Relaxed structures from a DFT study of Ru-Al divacancy in RuAl (Pm-3m)

They can include metastable forms and reference structures, such as a clean host or a free molecule. Learned potentials proposed many of the starting structures, and made any amorphous part.

A periodic cell (53 Al and 53 Ru atoms), relaxed in r2SCAN:
106
Lattice="8.9491 8.9491 0 8.9491 0 8.9491 8.9491 -8.9491 0" pbc="T T T"
Ru 11.918 -5.974 0.012
Ru 5.932 -2.966 0.002
Ru 0.027 0.002 0.011
Ru 5.941 -0.011 0
Ru 8.944 -0.001 0.002
Ru 11.931 0.003 0
Ru 14.927 -0.004 0
Ru 11.931 2.979 0
Ru 5.973 5.97 0.001
Ru 8.983 6 -0.001
Ru 10.571 -7.591 1.36
Al 7.458 -4.481 1.492
Al 10.443 -4.457 1.488
Al 13.429 -4.455 1.495
Al 4.515 -1.493 1.524
Al 7.451 -1.491 1.505
Al 10.445 -1.493 1.486
Al 13.416 -1.49 1.485
Al 16.401 -1.5 1.504
Al 4.468 1.484 1.486
Al 7.452 1.501 1.486
Al 10.434 1.491 1.497
Al 13.428 1.489 1.497
Al 16.396 1.497 1.481
Al 7.46 4.469 1.484
Al 10.434 4.475 1.496
Al 13.426 4.474 1.498
Al 10.407 7.461 1.524
Ru 9.02 -6.033 2.912
Ru 11.932 6 2.948
Ru 11.945 -5.958 2.986
Ru 14.903 -5.96 2.987
Ru 8.952 -2.996 2.979
Ru 11.933 -2.984 2.99
Ru 14.912 -2.983 2.982
Ru 17.894 -2.984 2.986
Ru 2.971 0.002 2.955
Ru 5.947 0.013 2.985
Ru 8.948 0 2.983
Ru 11.929 -0.001 2.987
Ru 14.92 -0.001 2.983
Ru 17.882 0 2.998
Ru 8.94 2.983 2.991
Ru 11.933 3 2.969
Ru 14.932 2.98 2.986
Ru 14.919 5.953 2.983
Al 13.422 -7.448 4.487
Al 10.44 -4.481 4.473
Al 13.429 -4.46 4.494
Al 16.405 -4.47 4.475
Al 7.461 -1.489 4.47
Al 10.426 -1.491 4.48
Al 13.428 -1.487 4.48
Al 16.391 -1.506 4.489
Al 19.376 -1.499 4.479
Al 7.457 1.489 4.474
Al 10.444 1.5 4.479
Al 13.417 1.502 4.474
Al 16.411 1.497 4.469
Al 19.4 1.496 4.484
Al 10.447 4.469 4.471
Al 13.414 4.467 4.468
Al 16.421 4.466 4.459
Al 13.449 7.44 4.488
Ru 17.894 2.98 5.949
Ru 14.914 -8.948 5.966
Ru 11.934 -5.95 5.977
Ru 14.917 -5.966 5.963
Ru 17.893 -5.96 5.977
Ru 11.929 -2.966 5.999
Ru 14.908 -2.986 5.972
Ru 17.898 -2.983 5.968
Ru 8.946 0.013 5.984
Ru 11.931 -0.011 5.99
Ru 14.916 0.013 5.964
Ru 17.897 -0.002 5.96
Ru 20.88 -0.004 5.953
Ru 11.932 2.973 6.003
Ru 14.921 2.987 5.96
Ru 11.931 5.97 5.958
Ru 14.922 5.956 5.958
Ru 17.897 5.953 5.961
Al 10.407 -1.493 7.416
Al 13.451 -1.484 7.429
Al 13.431 1.485 7.45
Al 13.441 4.503 7.439
Al 16.392 7.44 7.431
Al 16.393 -7.448 7.458
Al 13.42 -4.473 7.46
Al 16.386 -4.46 7.451
Al 19.385 -4.455 7.451
Al 16.4 -1.487 7.452
Al 19.395 -1.49 7.464
Al 22.368 -1.492 7.462
Al 10.445 1.484 7.463
Al 16.406 1.502 7.463
Al 19.383 1.489 7.452
Al 22.375 1.485 7.455
Al 16.412 4.467 7.466
Al 19.382 4.474 7.454
Ru 14.903 -5.95 8.947
Ru 17.894 -5.958 8.934
Ru 17.89 -2.984 8.947
Ru 20.881 -2.988 8.948
Ru 14.877 2.973 8.948
Ru 17.911 3 8.947

A periodic cell (53 Al and 53 Ru atoms), relaxed in r2SCAN:
106
Lattice="8.9491 8.9491 0 8.9491 0 8.9491 8.9491 -8.9491 0" pbc="T T T"
Ru 5.996 -5.978 0
Ru 11.932 -2.982 -0.001
Ru 2.972 -2.934 0.011
Ru 2.97 0.011 0.013
Ru 5.935 0.004 0.015
Ru 8.953 0.001 0.002
Ru 14.917 0.004 0.001
Ru 11.932 2.984 -0.001
Ru 9.009 -6.019 0.058
Ru 10.442 -7.665 1.491
Al 7.456 -4.471 1.5
Al 10.442 -4.46 1.49
Al 13.427 -4.471 1.481
Al 4.484 -1.5 1.5
Al 7.46 -1.492 1.479
Al 10.442 -1.487 1.49
Al 13.423 -1.492 1.501
Al 16.399 -1.501 1.48
Al 4.465 1.491 1.5
Al 7.46 1.498 1.483
Al 10.442 1.492 1.49
Al 13.424 1.498 1.497
Al 16.419 1.491 1.481
Al 7.451 4.476 1.509
Al 10.442 4.481 1.49
Al 13.432 4.476 1.472
Al 10.441 7.46 1.49
Ru 11.874 -6.018 2.923
Ru 14.887 -5.978 2.981
Ru 5.954 -2.97 2.983
Ru 8.951 -2.982 2.981
Ru 11.934 -2.995 2.983
Ru 14.91 -2.986 2.986
Ru 17.911 -2.934 2.97
Ru 5.966 0.004 2.98
Ru 8.95 0.005 2.982
Ru 11.93 0.001 2.979
Ru 14.948 0.004 2.965
Ru 17.914 0.011 2.967
Ru 8.951 2.984 2.981
Ru 11.935 2.991 2.984
Ru 14.922 2.985 2.986
Ru 17.896 2.981 2.985
Ru 11.939 5.963 2.988
Al 13.423 -7.458 4.471
Al 10.432 -4.471 4.476
Al 13.421 -4.479 4.47
Al 16.422 -4.478 4.46
Al 7.456 -1.494 4.476
Al 10.453 -1.492 4.472
Al 13.421 -1.474 4.47
Al 16.38 -1.516 4.501
Al 19.401 -1.5 4.482
Al 7.453 1.509 4.479
Al 10.449 1.498 4.473
Al 13.421 1.479 4.47
Al 16.393 1.507 4.487
Al 19.4 1.49 4.462
Al 10.423 4.476 4.481
Al 13.429 4.474 4.478
Al 16.403 4.493 4.478
Al 13.43 7.468 4.479
Ru 11.932 -5.978 5.936
Ru 17.916 0.004 5.933
Ru 14.916 -8.943 5.965
Ru 14.916 -5.954 5.965
Ru 17.9 -5.978 5.994
Ru 8.949 -2.97 5.978
Ru 11.937 -2.986 5.959
Ru 14.916 -3.001 5.965
Ru 17.895 -2.986 5.971
Ru 8.952 0.004 5.966
Ru 11.917 0.004 5.997
Ru 14.916 0.003 5.965
Ru 20.881 0.004 5.964
Ru 11.937 2.985 5.97
Ru 14.916 2.988 5.965
Ru 17.895 2.985 5.959
Ru 11.934 5.979 5.951
Ru 14.916 5.967 5.965
Al 10.432 -1.5 7.448
Al 13.452 -1.516 7.429
Al 13.439 1.507 7.442
Al 19.409 4.476 7.449
Al 16.41 -7.458 7.458
Al 13.411 -4.478 7.47
Al 16.412 -4.479 7.46
Al 19.4 -4.471 7.454
Al 16.411 -1.474 7.46
Al 19.38 -1.492 7.458
Al 22.377 -1.494 7.454
Al 10.432 1.491 7.467
Al 16.412 1.479 7.46
Al 19.384 1.498 7.457
Al 22.379 1.509 7.451
Al 13.429 4.493 7.452
Al 16.403 4.474 7.452
Al 16.402 7.468 7.451
Ru 14.922 -2.986 8.944
Ru 17.898 -2.995 8.947
Ru 20.882 0.005 8.948
Ru 11.936 2.981 8.944
Ru 14.911 2.985 8.944
Ru 17.897 2.991 8.946
Ru 14.93 5.979 8.946
Ru 17.893 5.963 8.942

A periodic cell (53 Al and 53 Ru atoms), relaxed in r2SCAN:
106
Lattice="8.9491 8.9491 0 8.9491 0 8.9491 8.9491 -8.9491 0" pbc="T T T"
Ru 5.993 -5.984 0.001
Ru 8.96 -5.972 0
Ru 11.924 -5.973 0
Ru 2.968 -2.961 0.001
Ru 8.954 0.007 0.006
Ru 11.929 0.007 0.006
Ru 5.941 2.965 0.001
Ru 8.954 2.987 0
Ru 11.929 2.987 0
Ru 8.966 5.989 0.001
Ru 10.439 -7.522 1.427
Al 7.449 -4.464 1.486
Al 10.442 -4.46 1.494
Al 13.434 -4.465 1.485
Al 4.475 -1.49 1.485
Al 7.465 -1.495 1.499
Al 10.441 -1.488 1.492
Al 13.418 -1.495 1.498
Al 16.407 -1.491 1.485
Al 4.446 1.464 1.463
Al 7.46 1.499 1.498
Al 10.441 1.496 1.495
Al 13.423 1.499 1.498
Al 16.436 1.464 1.463
Al 7.452 4.474 1.492
Al 10.441 4.483 1.504
Al 13.431 4.473 1.492
Al 10.442 7.505 1.456
Ru 8.969 -6.001 2.947
Ru 11.913 -6.001 2.947
Ru 14.892 -5.966 2.982
Ru 8.946 -2.996 2.982
Ru 11.937 -2.996 2.982
Ru 14.916 -2.984 2.985
Ru 17.898 -2.951 2.971
Ru 2.975 0.001 2.975
Ru 5.941 0.002 2.963
Ru 8.954 0.001 2.986
Ru 11.929 0.001 2.986
Ru 14.942 0.002 2.964
Ru 17.909 0.001 2.976
Ru 8.944 2.989 2.988
Ru 11.939 2.989 2.987
Ru 14.94 2.983 2.982
Ru 11.934 5.997 2.971
Ru 14.915 5.966 2.985
Al 13.434 -7.462 4.483
Al 10.441 -4.476 4.472
Al 13.428 -4.467 4.481
Al 16.416 -4.476 4.472
Al 7.456 -1.482 4.47
Al 10.441 -1.506 4.475
Al 13.427 -1.482 4.47
Al 16.386 -1.498 4.494
Al 19.391 -1.505 4.484
Al 7.452 1.493 4.473
Al 10.441 1.505 4.482
Al 13.431 1.493 4.473
Al 16.398 1.486 4.484
Al 19.391 1.495 4.487
Al 10.441 4.474 4.473
Al 13.416 4.473 4.472
Al 16.403 4.482 4.481
Al 13.445 7.451 4.494
Ru 11.936 -5.966 5.952
Ru 14.916 -5.963 5.964
Ru 17.898 -5.977 5.997
Ru 11.942 -2.98 5.968
Ru 14.909 -2.983 5.965
Ru 17.897 -2.984 5.964
Ru 5.984 0 5.986
Ru 8.966 0.002 5.988
Ru 11.917 0.002 5.987
Ru 14.898 0 5.986
Ru 17.902 0 5.959
Ru 20.879 0 5.959
Ru 11.934 2.972 5.996
Ru 14.915 2.986 5.965
Ru 17.895 2.983 5.952
Ru 11.935 5.965 5.964
Ru 14.923 5.966 5.965
Ru 17.89 5.969 5.968
Al 16.386 -4.454 7.449
Al 19.391 -4.464 7.443
Al 10.441 -1.519 7.429
Al 19.39 4.476 7.442
Al 16.407 -7.463 7.457
Al 13.427 -4.479 7.466
Al 13.412 -1.487 7.461
Al 16.419 -1.494 7.454
Al 19.39 -1.486 7.462
Al 22.363 -1.493 7.455
Al 10.442 1.458 7.504
Al 13.425 1.486 7.458
Al 16.414 1.5 7.453
Al 19.39 1.493 7.46
Al 22.367 1.5 7.453
Al 13.445 4.495 7.45
Al 16.405 4.471 7.466
Al 16.419 7.462 7.461
Ru 14.898 -2.962 8.948
Ru 17.902 -2.989 8.948
Ru 20.879 -2.989 8.948
Ru 14.928 -0.003 8.945
Ru 23.854 -0.003 8.945
Ru 14.933 5.987 8.948

A periodic cell (53 Al and 53 Ru atoms), relaxed in r2SCAN:
106
Lattice="8.9491 8.9491 0 8.9491 0 8.9491 8.9491 -8.9491 0" pbc="T T T"
Ru 11.86 -6.039 0.05
Ru 5.978 5.977 0.002
Ru 9.026 -5.995 0.076
Ru 2.954 0.077 0.076
Al 7.452 -4.474 1.495
Al 13.422 -4.477 1.483
Al 10.456 -4.432 1.506
Al 4.475 -1.498 1.495
Al 7.461 -1.489 1.483
Al 10.435 -1.488 1.485
Al 13.426 -1.496 1.496
Al 16.429 -1.47 1.497
Al 4.518 1.506 1.506
Al 7.461 1.486 1.485
Al 10.437 1.487 1.486
Al 13.423 1.496 1.495
Al 16.378 1.477 1.477
Al 7.454 4.476 1.496
Al 10.445 4.473 1.495
Al 13.422 4.472 1.482
Al 10.427 7.428 1.477
Ru 11.859 -8.898 2.91
Ru 9 -6.039 2.91
Ru 11.889 -6.01 2.939
Ru 14.912 -5.959 2.99
Ru 8.945 -2.985 2.983
Ru 11.94 -2.986 2.99
Ru 14.917 -2.982 2.991
Ru 17.897 -2.969 2.972
Ru 5.964 -0.004 2.983
Ru 8.945 -0.004 2.988
Ru 11.93 -0.005 2.979
Ru 14.93 -0.001 2.972
Ru 17.975 0.077 2.953
Ru 8.945 2.98 2.979
Ru 11.936 2.986 2.985
Ru 14.923 2.987 2.986
Ru 11.937 5.973 2.986
Ru 14.913 5.964 2.988
Al 16.43 -1.469 4.445
Al 13.422 -7.466 4.472
Al 10.433 -4.477 4.472
Al 13.405 -4.493 4.455
Al 16.418 -4.472 4.476
Al 7.449 -1.501 4.479
Al 10.446 -1.496 4.476
Al 13.427 -1.481 4.476
Al 19.395 -1.498 4.475
Al 7.454 1.496 4.476
Al 10.445 1.496 4.473
Al 13.422 1.482 4.472
Al 16.401 1.496 4.475
Al 19.405 1.507 4.518
Al 10.432 4.472 4.472
Al 13.419 4.469 4.469
Al 16.441 4.455 4.454
Al 13.405 7.491 4.454
Ru 11.94 -5.959 5.963
Ru 14.917 -5.957 5.967
Ru 17.897 -5.976 5.979
Ru 8.952 -2.972 5.977
Ru 11.941 -2.982 5.967
Ru 14.917 -2.982 5.967
Ru 17.892 -2.982 5.966
Ru 5.978 0.002 5.977
Ru 8.944 -0.006 5.967
Ru 11.922 -0.001 5.979
Ru 14.916 -0.006 5.966
Ru 17.895 -0.004 5.95
Ru 20.883 -0.004 5.964
Ru 11.937 2.987 5.973
Ru 14.914 2.989 5.963
Ru 17.894 2.984 5.964
Ru 11.938 5.964 5.963
Ru 14.903 5.953 5.953
Al 22.378 -1.501 7.448
Al 10.427 1.477 7.428
Al 16.398 4.479 7.448
Al 16.429 -7.451 7.479
Al 13.427 -4.472 7.468
Al 16.43 -4.503 7.48
Al 19.395 -4.474 7.451
Al 10.448 -1.47 7.479
Al 13.395 -1.469 7.48
Al 16.41 -1.488 7.46
Al 19.382 -1.489 7.46
Al 13.425 1.496 7.451
Al 16.41 1.483 7.46
Al 19.384 1.486 7.46
Al 22.375 1.496 7.453
Al 13.405 4.455 7.49
Al 19.395 4.476 7.452
Al 16.403 7.453 7.453
Ru 14.929 -5.977 8.947
Ru 11.922 -2.969 8.947
Ru 14.916 -2.982 8.942
Ru 17.895 -2.998 8.945
Ru 20.883 -2.985 8.944
Ru 14.9 -0.004 8.945
Ru 17.893 -0.005 8.943
Ru 20.887 -0.004 8.944
Ru 23.867 -0.006 8.943
Ru 14.914 2.984 8.944
Ru 17.895 2.988 8.944
Ru 20.879 2.98 8.944
Ru 17.893 5.968 8.943

A periodic cell (53 Al and 53 Ru atoms), relaxed in r2SCAN:
106
Lattice="8.9491 8.9491 0 8.9491 0 8.9491 8.9491 -8.9491 0" pbc="T T T"
Ru 5.973 -5.957 -0.001
Ru 2.992 -2.977 -0.001
Ru 5.97 -2.98 -0.001
Ru 8.941 -2.986 -0.001
Ru 11.919 -3.002 -0.001
Ru 5.964 -0.008 -0.001
Ru 8.944 -0.006 -0.001
Ru 11.938 -0.005 -0.001
Ru 14.929 -0.002 -0.001
Al 0.502 0.501 0.001
Ru 2.612 2.612 -0.001
Ru 5.948 2.969 -0.001
Ru 8.945 2.988 -0.001
Ru 11.929 2.98 -0.001
Ru 8.948 5.979 -0.001
Al 7.457 -4.475 1.499
Al 13.377 -4.522 1.457
Al 10.436 -4.424 1.523
Al 4.475 -1.493 1.499
Al 7.458 -1.492 1.493
Al 10.437 -1.486 1.491
Al 13.423 -1.502 1.49
Al 16.402 -1.497 1.499
Al 4.525 1.486 1.522
Al 7.464 1.487 1.491
Al 10.437 1.487 1.488
Al 13.419 1.497 1.496
Al 16.343 1.544 1.504
Al 7.448 4.474 1.49
Al 10.447 4.469 1.496
Al 13.426 4.476 1.495
Al 10.493 7.394 1.504
Ru 11.894 -8.916 2.932
Ru 8.983 -6.005 2.932
Ru 11.873 -6.026 2.912
Ru 17.964 0.065 2.853
Ru 14.912 -5.961 2.983
Ru 8.936 -2.969 2.997
Ru 11.938 -2.986 2.983
Ru 14.902 -2.997 2.992
Ru 5.981 -0.014 2.997
Ru 8.945 -0.004 2.997
Ru 11.929 -0.006 2.988
Ru 14.92 0 2.967
Ru 8.943 2.979 2.988
Ru 11.932 2.982 2.997
Ru 14.906 3.002 3.003
Ru 8.949 5.97 2.967
Ru 11.952 5.956 3.003
Ru 14.918 5.969 3.011
Al 13.387 -4.512 4.433
Al 16.438 -1.461 4.416
Al 13.415 -7.466 4.468
Al 10.433 -4.484 4.468
Al 16.437 -4.493 4.485
Al 7.489 -1.46 4.532
Al 10.44 -1.486 4.49
Al 13.406 -1.461 4.485
Al 19.389 -1.486 4.458
Al 7.464 1.49 4.49
Al 10.439 1.489 4.459
Al 13.415 1.483 4.479
Al 16.413 1.49 4.458
Al 19.388 1.489 4.488
Al 13.387 4.438 4.514
Al 10.432 4.465 4.479
Al 16.437 4.456 4.463
Al 13.406 7.488 4.463
Ru 14.906 -5.947 5.945
Ru 11.951 -2.993 5.945
Ru 14.918 -2.981 5.936
Ru 11.932 -5.967 5.95
Ru 17.885 -2.969 5.951
Ru 11.893 0.033 6.016
Ru 14.93 -0.014 5.951
Ru 17.894 -0.005 5.95
Ru 20.878 -0.007 5.959
Ru 23.869 0 5.98
Ru 8.983 2.944 6.017
Ru 11.874 2.924 6.035
Ru 14.913 2.988 5.965
Ru 17.892 2.979 5.959
Ru 11.938 5.963 5.965
Ru 14.902 5.952 5.956
Ru 17.899 5.97 5.98
Ru 9.016 0.066 6.095
Al 16.343 -7.406 7.444
Al 16.406 -4.474 7.448
Al 19.385 -4.424 7.425
Al 10.493 -1.555 7.444
Al 13.424 -1.493 7.448
Al 13.474 1.487 7.425
Al 16.402 7.453 7.448
Al 13.425 -4.474 7.453
Al 16.407 -1.492 7.454
Al 19.386 -1.486 7.457
Al 22.373 -1.502 7.458
Al 16.413 1.487 7.457
Al 19.386 1.487 7.46
Al 22.368 1.497 7.452
Al 13.377 4.428 7.49
Al 16.397 4.474 7.458
Al 19.396 4.469 7.452
Ru 17.994 -5.986 8.948
Ru 11.913 0.095 8.948
Ru 14.908 5.958 8.948

A periodic cell (53 Al and 53 Ru atoms), relaxed in r2SCAN:
106
Lattice="8.9491 8.9491 0 8.9491 0 8.9491 8.9491 -8.9491 0" pbc="T T T"
Ru 10.363 -7.457 1.413
Al 10.399 -4.504 1.449
Al 16.44 1.492 1.443
Al 10.399 7.487 1.449
Al 7.444 -4.474 1.471
Al 13.42 -4.465 1.472
Al 4.471 -1.501 1.472
Al 7.44 -1.485 1.485
Al 10.434 -1.49 1.484
Al 13.409 -1.498 1.478
Al 16.393 -1.492 1.471
Al 4.474 1.492 1.48
Al 7.447 1.492 1.478
Al 10.431 1.492 1.481
Al 13.418 1.492 1.49
Al 7.44 4.468 1.485
Al 10.434 4.473 1.484
Al 13.409 4.481 1.478
Ru 11.883 -8.93 2.933
Ru 11.884 -5.985 2.933
Ru 8.937 -3.009 2.95
Ru 17.886 -2.957 2.95
Ru 8.936 -5.975 2.962
Ru 14.888 -5.962 2.968
Ru 11.918 -3.007 2.968
Ru 14.901 -2.982 2.971
Ru 5.939 -0.003 2.968
Ru 8.937 0.004 2.972
Ru 11.924 -0.006 2.974
Ru 14.932 -0.001 2.957
Ru 17.885 0.01 2.962
Ru 8.937 2.98 2.972
Ru 11.924 2.989 2.974
Ru 14.932 2.985 2.957
Ru 11.918 5.991 2.968
Ru 14.901 5.966 2.971
Al 13.409 -7.458 4.458
Al 10.422 -4.465 4.47
Al 13.418 -4.471 4.468
Al 16.402 -4.472 4.456
Al 7.454 -1.494 4.456
Al 10.428 -1.498 4.459
Al 13.408 -1.483 4.458
Al 16.386 -1.513 4.48
Al 19.371 -1.501 4.47
Al 7.429 1.492 4.461
Al 10.441 1.492 4.468
Al 13.409 1.492 4.459
Al 16.379 1.491 4.471
Al 19.379 1.492 4.473
Al 10.428 4.482 4.459
Al 13.408 4.467 4.458
Al 16.386 4.496 4.48
Al 13.418 7.454 4.467
Ru 11.918 -5.963 5.938
Ru 17.884 0.003 5.945
Ru 20.867 -0.003 5.938
Ru 17.884 2.98 5.945
Ru 14.904 -5.957 5.954
Ru 17.886 -5.982 5.973
Ru 11.921 -2.982 5.951
Ru 14.901 -2.99 5.951
Ru 17.884 -3 5.972
Ru 8.938 0.016 5.973
Ru 11.907 -0.001 5.982
Ru 14.9 -0.002 5.95
Ru 11.907 2.985 5.982
Ru 14.9 2.985 5.95
Ru 11.921 5.966 5.951
Ru 14.901 5.973 5.951
Ru 17.884 5.984 5.972
Ru 14.904 8.94 5.954
Al 16.365 -7.458 7.415
Al 16.397 -4.487 7.447
Al 19.37 -4.474 7.443
Al 10.421 -1.491 7.443
Al 13.43 -1.513 7.436
Al 16.391 -1.48 7.441
Al 19.384 -1.485 7.439
Al 13.421 1.491 7.429
Al 16.398 1.492 7.448
Al 19.377 1.492 7.446
Al 22.36 1.492 7.428
Al 13.43 4.496 7.436
Al 16.391 4.463 7.441
Al 19.384 4.468 7.439
Al 16.397 7.47 7.447
Al 13.406 -4.472 7.452
Al 22.355 -1.494 7.453
Al 10.393 1.492 7.49
Ru 14.923 -5.982 8.936
Ru 11.9 -2.957 8.936
Ru 14.922 -3 8.934
Ru 17.881 -2.972 8.931
Ru 20.849 -3.009 8.936
Ru 11.912 0.01 8.935
Ru 14.895 0.003 8.934
Ru 17.891 0.004 8.941
Ru 20.871 0.004 8.935
Ru 23.872 0.016 8.936
Ru 11.912 2.974 8.935
Ru 14.895 2.98 8.934
Ru 17.891 2.979 8.941
Ru 20.871 2.98 8.935
Ru 14.922 5.984 8.934
Ru 17.881 5.955 8.931
